Relaxed structures from a DFT study of a Si vacancy near the interface of Si4O5N2 on Si(001)

They can include metastable forms and reference structures, such as a clean host or a free molecule. Learned potentials proposed many of the starting structures, and made any amorphous part.

A periodic cell (H6N22O54Si153, charge -2), relaxed in r2SCAN:
235
Lattice="11.5491 0 0 0 11.5491 0 -0.5436 -0.5228 28.8671" pbc="T T T"
O 10.88 7.296 0.174
O 0.362 11.34 0.342
O 3.253 11.307 0.335
Si 10.264 11.415 0.53
Si 9.269 3.839 0.593
O 5.074 6.005 0.635
Si 2.163 3.558 0.685
Si 4.523 7.526 0.682
Si 4.886 11.24 0.692
Si 5.15 3.282 0.867
Si 9.44 7.44 1.034
Si 2.229 7.583 1.058
Si 1.813 11.345 1.168
Si 9.514 1.783 1.829
O 5.532 8.064 1.839
Si 9.501 9.575 1.987
Si 5.399 5.232 2.098
Si 1.749 5.518 2.066
Si 5.404 1.468 2.195
Si 1.806 1.829 2.265
Si 9.347 5.508 2.257
Si 1.777 9.414 2.425
Si 5.448 9.627 2.369
Si 7.526 1.718 3.277
Si 11.314 1.858 3.424
Si 7.342 5.599 3.432
Si 7.557 9.644 3.416
Si 11.362 5.547 3.48
Si 11.294 9.442 3.54
Si 3.571 5.542 3.599
Si 3.618 1.773 3.732
Si 3.6 9.471 3.855
Si 7.417 3.64 4.747
Si 7.419 7.604 4.721
Si 7.559 -0.068 4.834
Si 11.345 11.444 4.79
Si 11.35 3.674 4.899
Si 11.323 7.501 4.86
Si 3.52 3.74 5.103
Si 3.518 7.414 5.086
Si 3.619 11.428 5.062
Si 9.357 3.7 6.134
Si 9.345 7.521 6.115
Si 9.464 -0.107 6.199
Si 5.578 3.699 6.248
Si 5.58 7.517 6.225
Si 5.639 11.422 6.236
Si 1.655 11.431 6.259
Si 1.533 3.844 6.507
Si 1.512 7.364 6.49
Si 9.588 5.623 7.489
Si 1.694 9.472 7.53
Si 9.454 9.467 7.5
Si 1.714 1.778 7.598
Si 5.618 1.771 7.597
Si 9.464 1.801 7.562
Si 5.674 5.621 7.628
Si 5.61 9.471 7.557
Si 0.4 5.636 8.232
Si 3.597 5.638 8.81
Si 3.677 1.774 8.922
Si 7.551 1.765 8.928
Si 7.665 5.627 8.895
Si 3.646 9.479 8.873
Si 7.552 9.484 8.895
Si 11.37 9.493 8.911
Si -0.165 1.775 8.959
Si 0.007 3.834 10.047
Si -0.011 7.453 10.04
Si 3.772 3.737 10.213
Si 7.609 3.699 10.245
Si 3.743 7.541 10.206
Si 7.617 7.563 10.248
Si -0.158 -0.157 10.305
Si 3.686 -0.165 10.261
Si 7.552 -0.159 10.299
Si 9.607 3.701 11.464
Si 9.622 7.564 11.485
Si 5.597 -0.157 11.642
Si 1.839 3.672 11.551
Si 5.674 3.688 11.591
Si 1.809 7.557 11.571
Si 5.654 7.665 11.569
Si 1.795 -0.168 11.664
Si 9.489 -0.15 11.664
Si 9.556 5.619 12.769
Si 5.598 5.7 12.809
Si 1.808 5.593 12.898
Si 1.798 1.78 13.005
Si 5.633 1.77 12.986
Si 9.533 1.813 12.966
Si 1.854 9.446 13.029
Si 9.532 9.457 12.993
Si 5.686 9.518 13.079
Si 7.59 5.777 13.985
Si -0.154 5.446 14.202
Si 7.566 1.748 14.323
Si 3.741 5.679 14.263
Si -0.126 1.722 14.395
Si 3.727 1.825 14.393
Si -0.096 9.419 14.359
Si 3.768 9.461 14.481
Si 7.637 9.617 14.459
Si 7.389 3.87 15.247
Si -0.077 7.365 15.498
Si 7.588 7.547 15.546
Si 3.658 3.815 15.713
Si -0.145 -0.229 15.771
Si 3.78 -0.095 15.775
Si -0.215 3.622 15.798
Si 3.779 7.479 15.835
Si 7.689 -0.005 16.011
Si 9.115 3.863 16.722
Si 9.534 7.084 16.747
Si 5.673 4.451 16.758
Si 5.829 6.803 16.899
Si 1.732 6.882 16.899
Si 1.789 0.176 16.991
H 1.776 1.675 17.036
Si 1.75 4.375 17.038
Si 5.625 -0.033 17.271
Si 9.721 -0.032 17.447
N 9.325 5.43 17.401
O 8.349 2.77 17.769
O 1.407 7.834 18.219
O 5.398 10.124 18.19
O 6.083 3.959 18.318
N 5.688 1.346 18.416
N 9.803 7.638 18.4
O 10.276 1.121 18.525
O 2.018 3.725 18.543
O 6.325 6.986 18.469
O 9.519 10.245 18.451
Si 6.941 2.605 18.58
Si 9.723 6.013 18.932
Si 1.871 -0.049 19.331
Si 9.419 8.944 19.399
O 11.147 5.446 19.467
Si 4.457 9.949 19.525
N 3.588 -0.097 19.602
O 3.442 8.676 19.552
Si 1.833 8.376 19.671
Si 4.571 1.325 19.774
N 1.075 1.494 19.94
Si 7.161 7.074 19.852
Si 10.898 1.327 20.023
Si 1.95 3.047 20.016
N 7.829 8.673 19.998
N 1.213 9.994 20.043
O 7.435 2.32 20.093
N 8.504 5.935 20.113
N 3.51 2.525 20.569
O 1.374 7.11 20.677
O 7.591 -0.303 20.807
Si 0.46 5.708 20.819
O 10.395 9.031 20.752
O 5.438 9.711 20.792
O 10.637 0.002 20.908
O 10.178 2.503 20.894
H 6.16 6.853 20.899
O 1.345 4.301 20.97
Si 7.041 9.743 21.055
Si 7.076 1.187 21.217
Si -0.076 10.197 21.169
N 5.397 1.159 21.333
Si 9.019 5.657 21.721
N 10.756 5.88 22.034
H 2.933 0.503 22.078
Si 3.906 1.599 22.066
O 8.641 4.161 22.208
Si 9.274 2.679 22.254
O 8.019 1.657 22.444
O 8.084 6.689 22.558
O 7.319 9.263 22.594
O 0.553 10.367 22.669
Si 7.218 7.816 23.322
O 5.626 7.441 23.382
O 3.971 2.023 23.644
O 10.18 2.459 23.567
Si 10.945 6.169 23.728
H 1.213 4.709 23.765
O 10.785 7.755 24.078
Si 0.999 10.891 24.166
H 7.049 4.385 24.35
N 0.84 5.464 24.326
O 2.505 -0.06 24.372
O 3.212 8.091 24.354
O 9.624 5.545 24.46
O 0.039 0.554 24.623
Si 4.695 7.516 24.71
Si 3.576 1.041 24.927
Si 10.473 1.672 24.948
N 7.815 7.755 24.928
N 0.862 9.49 25.135
N 7.089 4.953 25.184
Si 8.363 6.09 25.332
O 4.588 6.025 25.383
Si 10.886 8.761 25.355
O 9.766 9.92 25.438
O 4.889 0.262 25.467
O 9.188 0.921 25.591
Si 2.18 8.505 25.56
N 5.356 8.619 25.851
O 10.983 2.784 25.992
Si 1.322 5.55 25.986
O 3.006 1.97 26.122
Si 7.038 8.832 26.056
N 7.247 10.557 26.056
Si 5.712 5.139 26.191
O 1.783 7.08 26.225
Si 8.879 11.022 26.26
O 2.455 4.476 26.408
Si 5.9 -0.09 26.712
O 10.858 7.914 26.726
O 2.941 9.384 26.667
N 5.072 3.67 26.816
Si 3.375 3.289 27.038
N -0.025 5.256 27.021
N 8.846 6.158 26.953
Si 4.427 9.092 27.213
O 6.452 1.296 27.346
Si -0.425 3.614 27.371
O 6.27 6.03 27.437
Si 10.432 6.514 27.444
O 7.438 8.374 27.566
O 9.226 11.023 27.841
N 5.07 10.522 27.936
Si 6.042 2.755 27.976
Si 7.605 6.788 27.976
O 0.693 2.834 28.219
O 4.329 7.854 28.226
O 9.848 3.594 28.323
O 7.402 3.454 28.493
H 1.177 7.301 28.563
N 3.155 2.98 28.742

A periodic cell (H6N22O54Si153), relaxed in r2SCAN:
235
Lattice="11.5491 0 0 0 11.5491 0 -0.5436 -0.5228 28.8671" pbc="T T T"
O 10.903 7.289 0.171
O 0.391 11.352 0.34
O 3.297 11.296 0.376
Si 10.296 11.426 0.532
Si 9.295 3.847 0.58
O 5.129 6.024 0.623
Si 2.188 3.561 0.669
Si 4.557 7.538 0.676
Si 4.941 11.255 0.672
Si 5.183 3.288 0.84
Si 9.463 7.447 1.017
Si 2.258 7.588 1.034
Si 1.837 11.344 1.167
Si 9.555 1.803 1.843
O 5.535 8.064 1.869
Si 1.783 5.526 2.047
Si 9.547 9.573 1.988
Si 5.456 5.235 2.068
Si 5.445 1.486 2.188
Si 9.379 5.517 2.245
Si 1.826 1.837 2.258
Si 5.54 9.646 2.339
Si 1.802 9.408 2.416
Si 7.566 1.706 3.281
Si 11.35 1.88 3.45
Si 7.391 5.585 3.441
Si 7.63 9.604 3.442
Si 3.629 5.571 3.546
Si 11.396 5.56 3.461
Si 11.323 9.444 3.553
Si 3.651 1.791 3.699
Si 3.671 9.574 3.774
Si 7.454 3.63 4.752
Si 7.553 7.545 4.789
Si 7.578 11.46 4.828
Si 11.356 11.454 4.795
Si 11.354 3.725 4.923
Si 3.699 7.518 4.917
Si 11.363 7.487 4.865
Si 3.586 3.766 5.04
Si 3.638 -0.074 5.06
Si 1.667 -0.025 6.249
Si 9.371 3.639 6.187
Si 5.6 3.677 6.232
Si 1.734 7.594 6.245
Si 5.655 7.551 6.204
Si 5.655 11.427 6.228
Si 9.469 11.376 6.195
Si 9.485 7.39 6.277
Si 1.614 3.876 6.449
Si 9.482 9.415 7.525
Si 1.741 9.573 7.518
Si 9.423 1.716 7.561
Si 5.602 1.765 7.6
Si 1.688 1.851 7.637
Si 5.633 5.626 7.554
Si 5.64 9.485 7.557
Si 9.498 5.415 7.718
Si 1.563 5.912 7.903
Si 7.514 1.736 8.944
Si 3.657 1.78 8.923
Si 3.691 5.693 8.938
Si -0.136 9.461 8.89
Si 3.674 9.521 8.87
Si 7.567 9.46 8.905
Si 11.317 1.75 8.952
Si 7.522 5.581 8.956
Si 0.128 7.396 9.974
Si 11.183 3.771 10.09
Si 3.636 3.715 10.245
Si 7.526 -0.187 10.31
Si 3.668 -0.146 10.278
Si 7.451 3.65 10.288
Si 7.619 7.542 10.258
Si 3.767 7.636 10.275
Si -0.169 11.357 10.31
Si 9.674 7.472 11.417
Si 1.641 3.739 11.489
Si 9.393 3.615 11.58
Si 5.539 3.684 11.633
Si 1.825 7.578 11.612
Si 5.685 7.669 11.614
Si 1.767 -0.154 11.669
Si 5.573 -0.162 11.655
Si 9.466 -0.196 11.66
Si 9.514 5.59 12.784
Si 5.552 5.699 12.838
Si 1.759 5.601 12.91
Si 9.439 1.726 13.023
Si 1.697 1.813 12.972
Si 5.548 1.758 13.007
Si 9.536 9.394 12.955
Si 1.828 9.474 13.053
Si 5.657 9.525 13.104
Si 7.552 5.783 14.001
Si -0.198 5.435 14.217
Si 3.694 5.673 14.279
Si -0.189 1.713 14.406
Si 7.479 1.723 14.357
Si 3.635 1.833 14.384
Si -0.127 9.406 14.364
Si 7.628 9.591 14.447
Si 3.739 9.459 14.505
Si 7.364 3.864 15.25
Si -0.115 7.355 15.506
Si 7.552 7.541 15.564
Si 3.62 3.81 15.72
Si -0.183 -0.24 15.773
Si 3.72 -0.086 15.775
Si -0.249 3.613 15.811
Si 3.738 7.472 15.852
Si 7.643 -0.033 16.015
Si 9.085 3.854 16.733
Si 5.644 4.442 16.758
Si 9.501 7.076 16.763
Si 5.794 6.797 16.919
Si 1.691 6.877 16.915
Si 1.743 0.164 17.006
H 1.718 1.663 17.024
Si 1.716 4.369 17.051
Si 5.58 -0.043 17.273
N 9.296 5.421 17.405
Si 9.689 -0.041 17.459
O 8.316 2.749 17.755
O 1.368 7.838 18.218
O 5.346 10.107 18.167
O 6.055 3.945 18.307
N 5.66 1.332 18.409
N 9.78 7.628 18.403
O 9.489 10.229 18.441
O 10.249 1.111 18.523
O 1.989 3.707 18.539
O 6.296 6.97 18.48
Si 6.912 2.59 18.581
Si 9.702 6.002 18.941
Si 1.844 -0.059 19.347
Si 9.395 8.933 19.407
O 11.13 5.435 19.461
O 3.415 8.662 19.544
Si 4.427 9.936 19.523
N 3.561 -0.106 19.596
Si 1.806 8.369 19.676
Si 4.546 1.314 19.776
N 1.049 1.484 19.94
Si 7.139 7.062 19.866
Si 10.871 1.318 20.029
Si 1.928 3.035 20.02
N 7.804 8.664 19.996
N 1.189 9.986 20.048
O 7.409 2.316 20.089
N 8.485 5.926 20.119
N 3.489 2.518 20.562
O 1.356 7.098 20.672
O 7.569 -0.306 20.793
Si 0.443 5.698 20.817
O 10.374 9.023 20.753
O 5.418 9.705 20.779
O 10.61 -0.009 20.906
O 10.152 2.497 20.892
H 6.139 6.841 20.913
O 1.326 4.291 20.966
Si 7.02 9.741 21.052
Si 7.056 1.181 21.217
Si -0.098 10.189 21.177
N 5.376 1.15 21.329
Si 9.008 5.652 21.729
N 10.746 5.877 22.032
H 2.909 0.512 22.081
Si 3.889 1.602 22.065
O 8.627 4.158 22.217
Si 9.255 2.674 22.258
O 7.999 1.652 22.442
O 8.084 6.694 22.561
O 7.31 9.269 22.589
O 0.542 10.364 22.67
Si 7.221 7.824 23.321
O 5.631 7.445 23.384
O 3.964 2.033 23.64
O 10.165 2.454 23.567
Si 10.951 6.175 23.723
H 1.235 4.729 23.752
O 10.788 7.761 24.078
Si 1.005 10.892 24.161
H 7.057 4.397 24.344
N 0.852 5.476 24.318
O 2.512 -0.061 24.372
O 3.222 8.108 24.357
O 9.636 5.548 24.462
O 0.046 0.556 24.616
Si 4.701 7.528 24.708
Si 3.582 1.044 24.919
Si 10.485 1.675 24.944
N 7.826 7.764 24.927
N 0.872 9.494 25.138
N 7.098 4.966 25.179
Si 8.374 6.099 25.324
O 4.906 0.273 25.449
O 4.593 6.042 25.391
Si 10.898 8.765 25.355
O 9.781 9.925 25.458
O 9.211 0.933 25.62
Si 2.19 8.513 25.564
N 5.37 8.633 25.849
O 11.014 2.788 25.979
Si 1.339 5.558 25.975
O 3.026 1.967 26.128
Si 7.053 8.844 26.051
N 7.267 10.567 26.052
Si 5.724 5.156 26.182
O 1.803 7.085 26.231
Si 8.897 11.03 26.269
O 2.468 4.479 26.405
Si 5.923 -0.071 26.685
O 10.877 7.917 26.728
O 2.949 9.387 26.681
N 5.089 3.683 26.81
Si 3.394 3.295 27.022
N -0.006 5.259 27.017
N 8.859 6.164 26.951
Si 4.444 9.114 27.203
O 6.484 1.311 27.325
Si -0.403 3.618 27.354
O 6.283 6.042 27.436
Si 10.449 6.515 27.433
O 7.453 8.388 27.566
Si 6.07 2.766 27.948
N 5.088 10.553 27.919
O 9.226 11.029 27.863
Si 7.619 6.802 27.961
O 0.71 2.838 28.218
O 9.871 3.586 28.314
O 4.371 7.901 28.253
O 7.417 3.464 28.506
H 1.192 7.317 28.548
N 3.179 2.989 28.739

A periodic cell (H6N22O54Si153, net moment 2 μB), relaxed in r2SCAN:
235
Lattice="11.5491 0 0 0 11.5491 0 -0.5436 -0.5228 28.8671" pbc="T T T"
O 10.892 7.277 0.169
O 0.369 11.312 0.321
O 3.268 11.287 0.332
Si 10.275 11.391 0.514
Si 9.281 3.822 0.576
O 5.106 5.988 0.604
Si 4.906 11.219 0.649
Si 2.174 3.536 0.66
Si 4.545 7.506 0.655
Si 5.166 3.263 0.836
Si 9.447 7.421 1.009
Si 2.247 7.561 1.028
Si 1.818 11.319 1.14
Si 9.538 1.764 1.817
O 5.545 8.037 1.828
Si 1.765 5.498 2.036
Si 9.519 9.546 1.978
Si 5.447 1.434 2.141
Si 5.434 5.213 2.055
Si 1.813 1.803 2.238
Si 9.354 5.491 2.238
Si 5.475 9.61 2.327
Si 1.783 9.387 2.397
Si 7.549 1.69 3.253
Si 11.332 1.828 3.419
Si 11.376 5.526 3.444
Si 7.359 5.584 3.419
Si 7.573 9.63 3.397
Si 3.606 5.523 3.538
Si 11.31 9.41 3.536
Si 3.66 1.69 3.651
Si 3.624 9.47 3.797
Si 7.454 3.618 4.717
Si 7.439 7.592 4.702
Si 7.566 -0.086 4.821
Si 11.319 7.451 4.85
Si 11.348 11.412 4.786
Si 11.354 3.669 4.872
Si 3.653 3.658 4.954
Si 3.585 7.415 4.99
Si 3.63 11.394 5.048
Si 9.371 3.672 6.138
Si 9.353 7.526 6.129
Si 5.619 3.654 6.222
Si 5.592 7.53 6.2
Si 1.661 11.354 6.244
Si 5.646 11.405 6.223
Si 9.466 11.43 6.194
Si 1.693 3.635 6.296
Si 1.593 7.369 6.373
Si 9.298 5.606 7.451
Si 9.431 9.469 7.511
Si 1.737 1.694 7.595
Si 5.629 1.748 7.594
Si 9.463 1.787 7.564
Si 5.604 5.609 7.559
Si 1.692 9.415 7.556
Si 5.604 9.465 7.557
Si 1.524 5.411 7.876
Si 3.69 1.739 8.921
Si -0.154 1.833 8.931
Si 7.55 1.764 8.934
Si 3.649 5.598 8.947
Si 7.509 5.638 8.948
Si 3.642 9.478 8.879
Si 7.531 9.495 8.909
Si 11.347 9.521 8.905
Si 0.056 3.911 10.007
Si 3.676 -0.176 10.282
Si -0.161 -0.109 10.307
Si 7.538 -0.148 10.314
Si 3.77 3.658 10.278
Si 7.589 3.697 10.256
Si 3.672 7.584 10.261
Si 7.547 7.593 10.277
Si -0.141 7.697 10.339
Si 9.615 3.78 11.429
Si 1.824 3.7 11.582
Si 5.682 3.69 11.635
Si 5.601 7.668 11.608
Si 9.479 7.651 11.628
Si 5.584 -0.151 11.659
Si 1.78 -0.149 11.678
Si 9.477 -0.11 11.668
Si 1.776 7.593 11.673
Si 9.528 5.647 12.806
Si 5.573 5.705 12.844
Si 9.533 1.867 12.948
Si 1.79 5.605 12.95
Si 1.773 1.794 13.024
Si 5.61 1.771 13.012
Si 1.831 9.498 13.091
Si 5.638 9.538 13.109
Si 9.468 9.545 13.073
Si 7.563 5.79 14.019
Si -0.181 5.462 14.233
Si 7.558 1.78 14.324
Si 3.724 5.694 14.302
Si -0.15 1.748 14.408
Si 3.704 1.848 14.414
Si -0.132 9.447 14.395
Si 3.74 9.491 14.533
Si 7.579 9.658 14.512
Si 7.361 3.885 15.273
Si -0.098 7.385 15.518
Si 7.566 7.569 15.568
Si 3.637 3.831 15.742
Si -0.167 -0.199 15.791
Si 3.752 -0.061 15.806
Si -0.237 3.638 15.822
Si 3.76 7.498 15.867
Si 7.656 0.036 16.03
Si 9.093 3.877 16.742
Si 5.652 4.465 16.788
Si 9.513 7.1 16.765
Si 5.811 6.819 16.927
Si 1.708 6.9 16.923
Si 1.762 0.204 17.016
H 1.746 1.703 17.039
Si 1.728 4.391 17.063
Si 5.601 0.003 17.295
N 9.311 5.446 17.405
Si 9.699 -0.014 17.468
O 8.327 2.78 17.776
O 1.381 7.859 18.225
O 5.385 10.148 18.189
O 6.073 3.982 18.34
N 5.667 1.375 18.428
N 9.787 7.652 18.406
O 9.489 10.253 18.446
O 10.259 1.136 18.532
O 6.312 6.999 18.485
Si 6.925 2.623 18.605
O 2.003 3.73 18.551
Si 9.717 6.025 18.942
Si 1.858 -0.035 19.355
Si 9.4 8.956 19.41
O 11.147 5.462 19.458
O 3.43 8.691 19.538
Si 4.446 9.963 19.53
N 3.576 -0.081 19.602
Si 1.822 8.392 19.681
Si 4.555 1.342 19.791
Si 7.152 7.078 19.872
Si 10.883 1.339 20.037
N 1.06 1.505 19.95
Si 1.938 3.057 20.032
N 7.815 8.681 20.008
O 7.425 2.329 20.108
N 8.497 5.938 20.116
N 1.202 10.008 20.052
N 3.496 2.538 20.58
O 1.369 7.122 20.677
O 7.576 -0.294 20.813
Si 0.455 5.721 20.819
O 10.385 9.04 20.751
O 5.424 9.72 20.793
O 10.62 0.008 20.909
O 10.162 2.514 20.899
H 6.15 6.851 20.914
O 1.336 4.313 20.974
Si 7.026 9.752 21.066
Si 7.063 1.194 21.233
Si -0.09 10.205 21.176
N 5.383 1.169 21.342
Si 9.017 5.657 21.725
N 10.752 5.882 22.029
H 2.917 0.518 22.082
Si 3.893 1.611 22.078
O 8.632 4.166 22.218
Si 9.262 2.683 22.264
O 8.007 1.662 22.458
O 8.091 6.698 22.555
O 7.307 9.269 22.602
O 0.54 10.368 22.672
Si 7.219 7.816 23.319
O 5.63 7.427 23.371
O 10.175 2.452 23.569
O 3.961 2.031 23.655
H 1.235 4.716 23.746
Si 10.95 6.162 23.723
O 10.787 7.745 24.081
Si 0.998 10.886 24.166
H 7.057 4.376 24.336
N 0.847 5.456 24.317
O 3.214 8.081 24.342
O 2.505 -0.07 24.368
O 9.633 5.533 24.456
O 0.04 0.548 24.631
Si 4.695 7.502 24.692
Si 3.573 1.03 24.923
Si 10.473 1.665 24.946
N 7.821 7.744 24.924
N 0.865 9.482 25.133
N 7.097 4.941 25.173
Si 8.37 6.079 25.318
O 4.589 6.014 25.373
Si 10.892 8.753 25.354
O 9.772 9.911 25.442
O 4.893 0.253 25.451
Si 2.183 8.495 25.547
O 9.193 0.917 25.605
N 5.363 8.605 25.833
O 10.984 2.779 25.986
Si 1.332 5.542 25.973
Si 7.044 8.82 26.046
N 7.253 10.543 26.043
O 3.01 1.948 26.131
Si 5.718 5.13 26.171
O 1.793 7.072 26.222
Si 8.882 11.012 26.252
O 2.462 4.465 26.405
Si 5.91 -0.101 26.684
O 10.866 7.91 26.73
O 2.945 9.373 26.659
N 5.08 3.658 26.802
N 8.853 6.147 26.945
Si 3.384 3.277 27.019
N -0.013 5.248 27.015
Si 4.434 9.08 27.185
O 6.465 1.279 27.331
Si -0.416 3.61 27.357
O 6.274 6.015 27.427
Si 10.441 6.504 27.43
O 7.437 8.365 27.562
O 9.21 11.003 27.846
Si 6.056 2.741 27.943
N 5.08 10.509 27.912
Si 7.608 6.777 27.953
O 0.697 2.817 28.209
O 4.34 7.854 28.217
O 9.867 3.591 28.329
O 7.411 3.433 28.489
H 1.188 7.28 28.538
N 3.166 2.966 28.733

A periodic cell (H6N22O54Si153), relaxed in r2SCAN:
235
Lattice="11.5491 0 0 0 11.5491 0 -0.5436 -0.5228 28.8671" pbc="T T T"
O 10.893 7.278 0.169
O 0.373 11.315 0.322
O 3.271 11.294 0.335
Si 10.278 11.392 0.516
Si 9.282 3.823 0.577
O 5.11 5.989 0.605
Si 2.175 3.537 0.66
Si 4.548 7.507 0.656
Si 4.91 11.22 0.65
Si 5.167 3.265 0.836
Si 9.449 7.422 1.01
Si 2.25 7.562 1.029
Si 1.821 11.323 1.142
Si 9.541 1.766 1.819
O 5.548 8.039 1.829
Si 1.767 5.5 2.037
Si 9.523 9.547 1.979
Si 5.454 1.437 2.143
Si 5.436 5.215 2.058
Si 1.816 1.806 2.24
Si 9.357 5.493 2.239
Si 5.475 9.611 2.327
Si 1.786 9.389 2.398
Si 7.556 1.701 3.26
Si 11.333 1.832 3.421
Si 11.379 5.529 3.446
Si 7.363 5.588 3.421
Si 7.575 9.637 3.394
Si 3.609 5.524 3.539
Si 11.314 9.411 3.538
Si 3.666 1.69 3.649
Si 3.626 9.468 3.799
Si 7.469 3.631 4.731
Si 7.435 7.601 4.697
Si 7.567 -0.08 4.82
Si 11.35 11.414 4.786
Si 3.665 3.656 4.949
Si 11.363 3.672 4.876
Si 11.32 7.452 4.855
Si 3.582 7.414 4.994
Si 3.632 11.394 5.047
Si 9.345 7.543 6.123
Si 9.466 -0.106 6.191
Si 5.627 3.655 6.225
Si 9.392 3.695 6.16
Si 5.592 7.532 6.199
Si 1.664 11.346 6.242
Si 5.647 11.406 6.223
Si 1.708 3.624 6.29
Si 1.591 7.353 6.384
Si 9.293 5.645 7.467
Si 9.424 9.484 7.507
Si 1.744 1.685 7.592
Si 5.634 1.748 7.594
Si 9.469 1.796 7.568
Si 5.607 5.61 7.558
Si 1.689 9.406 7.556
Si 5.601 9.466 7.557
Si 1.536 5.383 7.88
Si 3.695 1.734 8.921
Si -0.145 1.828 8.93
Si 7.553 1.767 8.935
Si 3.656 5.589 8.947
Si 3.639 9.475 8.878
Si 7.527 9.5 8.91
Si 11.34 9.527 8.898
Si 7.504 5.645 8.956
Si 0.082 3.904 9.999
Si 3.676 -0.181 10.282
Si -0.163 -0.11 10.308
Si 7.536 -0.144 10.315
Si 3.778 3.651 10.28
Si 7.597 3.699 10.257
Si 3.662 7.577 10.256
Si 7.531 7.601 10.283
Si -0.182 7.706 10.327
Si 9.63 3.783 11.419
Si 1.833 3.686 11.586
Si 5.689 3.687 11.636
Si 5.586 7.668 11.611
Si 9.459 7.66 11.636
Si 1.779 -0.156 11.676
Si 5.583 -0.152 11.66
Si 9.475 -0.107 11.668
Si 1.754 7.574 11.651
Si 9.527 5.647 12.801
Si 5.571 5.703 12.844
Si 9.535 1.872 12.945
Si 1.786 5.597 12.945
Si 1.776 1.784 13.027
Si 5.611 1.769 13.014
Si 1.818 9.484 13.078
Si 5.631 9.537 13.11
Si 9.459 9.552 13.078
Si 7.562 5.787 14.016
Si -0.184 5.461 14.231
Si 7.561 1.779 14.322
Si 3.72 5.692 14.3
Si -0.151 1.745 14.406
Si 3.705 1.843 14.415
Si -0.137 9.445 14.393
Si 3.73 9.485 14.526
Si 7.571 9.657 14.517
Si 7.358 3.884 15.272
Si -0.1 7.383 15.517
Si 7.564 7.566 15.567
Si 3.634 3.828 15.741
Si -0.169 -0.2 15.79
Si 3.748 -0.068 15.804
Si -0.239 3.637 15.819
Si 3.757 7.494 15.866
Si 7.654 0.036 16.031
Si 9.091 3.875 16.74
Si 5.649 4.463 16.786
Si 9.511 7.098 16.765
Si 5.81 6.816 16.925
Si 1.706 6.898 16.922
Si 1.76 0.202 17.015
H 1.745 1.701 17.038
Si 1.724 4.389 17.062
Si 5.598 0 17.294
N 9.31 5.444 17.405
Si 9.697 -0.016 17.467
O 8.325 2.778 17.773
O 1.38 7.858 18.225
O 5.384 10.146 18.189
O 6.07 3.98 18.337
N 5.664 1.373 18.426
N 9.786 7.65 18.405
O 9.488 10.252 18.446
O 10.257 1.135 18.532
O 6.311 6.997 18.483
Si 6.922 2.621 18.603
O 2 3.728 18.551
Si 9.716 6.023 18.941
Si 1.857 -0.037 19.354
Si 9.399 8.954 19.41
O 11.146 5.46 19.458
O 3.429 8.688 19.537
Si 4.444 9.961 19.529
N 3.574 -0.084 19.601
Si 1.821 8.391 19.68
Si 4.553 1.34 19.79
N 1.058 1.503 19.949
Si 7.151 7.077 19.871
Si 10.881 1.336 20.036
Si 1.936 3.055 20.031
N 7.813 8.679 20.007
O 7.423 2.327 20.105
N 8.496 5.937 20.115
N 1.201 10.006 20.052
N 3.494 2.537 20.579
O 1.368 7.12 20.677
O 7.574 -0.295 20.811
Si 0.454 5.719 20.819
O 10.383 9.038 20.751
O 5.423 9.718 20.793
O 10.618 0.006 20.908
O 10.161 2.512 20.899
H 6.148 6.849 20.913
O 1.335 4.311 20.974
Si 7.025 9.751 21.065
Si 7.061 1.192 21.232
Si -0.091 10.204 21.177
N 5.381 1.168 21.341
Si 9.016 5.656 21.725
N 10.752 5.882 22.029
H 2.914 0.519 22.082
Si 3.892 1.61 22.077
O 8.631 4.165 22.218
Si 9.261 2.682 22.264
O 8.005 1.661 22.456
O 8.09 6.697 22.554
O 7.308 9.269 22.601
O 0.539 10.369 22.672
Si 7.219 7.816 23.319
O 5.63 7.428 23.371
O 10.174 2.451 23.569
O 3.962 2.031 23.654
H 1.234 4.716 23.746
Si 10.951 6.163 23.723
O 10.787 7.746 24.08
Si 0.998 10.887 24.167
H 7.058 4.378 24.335
N 0.848 5.458 24.316
O 3.215 8.082 24.343
O 2.506 -0.069 24.368
O 9.633 5.533 24.456
O 0.04 0.549 24.631
Si 4.696 7.504 24.693
Si 3.574 1.031 24.923
Si 10.473 1.665 24.947
N 7.821 7.745 24.924
N 0.866 9.483 25.133
N 7.097 4.943 25.172
Si 8.371 6.08 25.318
O 4.59 6.015 25.373
Si 10.893 8.754 25.354
O 9.773 9.912 25.443
O 4.894 0.254 25.452
Si 2.183 8.497 25.549
O 9.193 0.917 25.606
N 5.363 8.607 25.834
O 10.984 2.78 25.986
Si 1.333 5.544 25.972
Si 7.045 8.821 26.046
N 7.255 10.544 26.044
O 3.011 1.95 26.13
Si 5.719 5.131 26.171
O 1.793 7.073 26.222
Si 8.884 11.012 26.254
O 2.463 4.467 26.404
Si 5.911 -0.099 26.685
O 10.867 7.91 26.73
O 2.946 9.373 26.661
N 5.082 3.659 26.802
N 8.854 6.148 26.945
Si 3.385 3.279 27.019
N -0.011 5.249 27.015
Si 4.435 9.081 27.186
O 6.466 1.281 27.332
Si -0.415 3.61 27.357
O 6.276 6.016 27.427
Si 10.442 6.505 27.431
O 7.438 8.365 27.563
O 9.212 11.004 27.847
Si 6.057 2.742 27.944
N 5.081 10.51 27.913
Si 7.61 6.778 27.954
O 0.698 2.818 28.209
O 4.343 7.854 28.218
O 9.868 3.593 28.33
O 7.412 3.433 28.491
H 1.19 7.281 28.54
N 3.167 2.969 28.733
